Relaxed structures from a DFT study of these cases:
- the reaction O-[C5H13O2Si]* + MoO2Cl2 → O-MoO2Cl* + [C5H13O2Si]Cl at a full inhibitor layer of trimethoxy(propyl)silane (bound by Si(nPr)(OMe)3 + H* → SiC5H13O2* + CH4O; 0.7 per nm²) on methylated amorphous SiO2 (a model of SiOCH), with 2.8 Si-CH3 and 1.4 OH per nm²
- the reaction O-H* + MoO2Cl2 → O-MoO2Cl* + HCl at a full inhibitor layer of trimethoxy(propyl)silane (bound by Si(nPr)(OMe)3 + H* → SiC5H13O2* + CH4O; 0.7 per nm²) on methylated amorphous SiO2 (a model of SiOCH), with 2.8 Si-CH3 and 1.4 OH per nm²
- MoO2Cl2 adsorbed on a full inhibitor layer of trimethoxy(propyl)silane (bound by Si(nPr)(OMe)3 + H* → SiC5H13O2* + CH4O; 0.7 per nm²) on methylated amorphous SiO2 (a model of SiOCH), with 2.8 Si-CH3 and 1.4 OH per nm²

They can include metastable forms and reference structures, such as a clean host or a free molecule. Learned potentials proposed many of the starting structures, and made any amorphous part.

A slab (C4ClH19MoO58Si29), relaxed in r2SCAN+rVV10 with the first 34 atoms held:
112
Lattice="12.0481 0 0 -0.1842 12.0409 0 0 0 27.5" pbc="T T F"
H 6.495 8.504 6
H 1.397 2.37 6.221
H 5.891 4.253 6.189
H 11.44 11.547 6.235
O 0.269 11.591 6.618
O 0.771 2.226 6.933
O 8.161 3.645 7.092
H 10.633 4.226 7.212
Si 6.606 3.958 7.436
Si 6.571 8.685 7.449
Si 0.771 0.764 7.654
O 7.192 10.182 7.743
H 2.94 4.14 7.884
Si 9.444 3.98 8.027
O 5.941 2.668 8.148
O 7.549 7.546 8.092
O 5.076 8.57 8.086
O 2.237 0.405 8.21
O 6.488 5.182 8.481
O 9.145 0.083 8.704
O 11.695 0.874 8.784
O 9.067 5.368 8.81
O 3.884 10.753 8.875
O 9.703 2.679 8.951
Si 7.654 6.183 8.968
Si 7.948 10.878 9
Si 3.326 0.06 9.347
Si 10.2 1.178 9.301
Si 4.285 9.267 9.312
O 8.806 9.659 9.647
O 2.968 8.441 9.835
O 6.863 11.426 10.101
O 5.329 9.28 10.562
O 2.308 11.819 10.685
Si 3.016 4.298 9.33
O 3.006 5.892 9.467
O 4.47 1.165 9.661
Si 5.364 2.515 9.667
O 4.386 3.749 9.989
O 1.807 3.59 10.15
O 7.31 6.461 10.517
Si 2.848 7.023 10.58
O 6.535 2.62 10.805
O 10.328 1.094 10.904
Si 9.201 9.483 11.215
O 1.406 6.792 11.289
O 11.729 3.272 11.537
O 10.676 10.037 11.495
O 4.138 7.028 11.577
Si 1.303 3.317 11.667
O 9.022 7.969 11.718
Si 7.092 11.47 11.715
Si 10.463 2.353 11.912
O 9.032 3.164 11.862
Si 4.971 8.396 11.916
Si 7.573 2.412 12.033
Si 7.679 7.088 11.953
Si 2.009 0.289 12.136
O 7.94 0.848 12.064
O 8.175 10.353 12.098
O 1.958 1.924 12.218
O 0.32 11.825 12.36
O 6.412 7.961 12.515
O 1.694 4.575 12.64
O 5.862 11.275 12.741
Si 1.157 6.123 12.754
Si 11.428 10.604 12.806
O 3.982 9.242 12.865
O 8.012 5.962 13.035
O 0.239 9.352 13.339
O 2.746 11.606 13.253
O 10.751 1.839 13.407
O 11.698 6.11 13.358
O 7.057 2.761 13.53
H 9.199 3.89 13.741
O 1.926 7.177 13.737
O 10.394 11.262 13.899
Si 3.358 10.269 13.957
Si 1.127 8.47 14.378
Si 5.962 11.249 14.409
Si 10.283 0.724 14.469
O 9.138 4.26 14.631
Si 8.496 5.767 14.582
H 7.101 9.135 14.644
O 8.758 1.036 14.849
H 8.286 10.424 14.778
O 6.212 0.731 14.928
Si 7.347 1.883 14.912
Si 11.309 6.448 14.946
O 2.271 9.49 14.878
O 4.536 10.703 14.947
O 9.719 6.782 14.968
C 7.274 10.134 15.046
H 6.224 5.465 15.436
O 0.073 7.808 15.407
H 11.395 4.125 15.74
C 7.089 6.066 15.72
H 6.8 7.118 15.658
O 11.194 0.942 15.808
H 0.88 4.98 16.014
C 11.839 5.072 16.044
H 7.194 10.085 16.135
Cl 2.489 1.044 16.346
C 7.184 2.785 16.496
H 6.249 3.345 16.537
H 8.014 3.453 16.703
H 7.339 5.854 16.76
O 0.272 10.612 16.817
Mo 0.458 0.248 16.931
H 11.557 5.275 17.08
H 7.141 2.026 17.281
O 0.111 0.645 18.526

A molecule (C5ClH13O2Si), relaxed in r2SCAN+rVV10:
22
C5ClH13O2Si
Si -0.257 0.444 0.86
C -0.128 -0.827 -2.288
C -0.926 0.419 -1.926
C -1.504 0.377 -0.503
H 0.236 -0.777 -3.315
H 0.736 -0.953 -1.632
H -0.746 -1.725 -2.199
H -0.295 1.305 -2.033
H -1.749 0.539 -2.637
H -2.182 1.221 -0.342
H -2.117 -0.523 -0.369
C 1.774 2.095 1.473
O 0.69 1.735 0.624
H 2.505 1.287 1.534
H 2.248 2.978 1.049
H 1.414 2.331 2.478
C 0.289 -2.163 1.328
O 0.721 -0.851 0.998
H 1.172 -2.792 1.425
H -0.259 -2.168 2.274
H -0.35 -2.574 0.541
Cl -1.27 0.624 2.661
